Relaxed crystal structures

YMoO3 (R-3), relaxed in r2SCAN+U:
{"group": "R-3", "cell": {"a": 5.583, "c": 14.822}, "sites": [["Y", "6c", 0, 0, 0.363], ["Mo", "6c", 0, 0, 0.1543], ["O", "18f", 0.3004, 0.0112, 0.247]]}
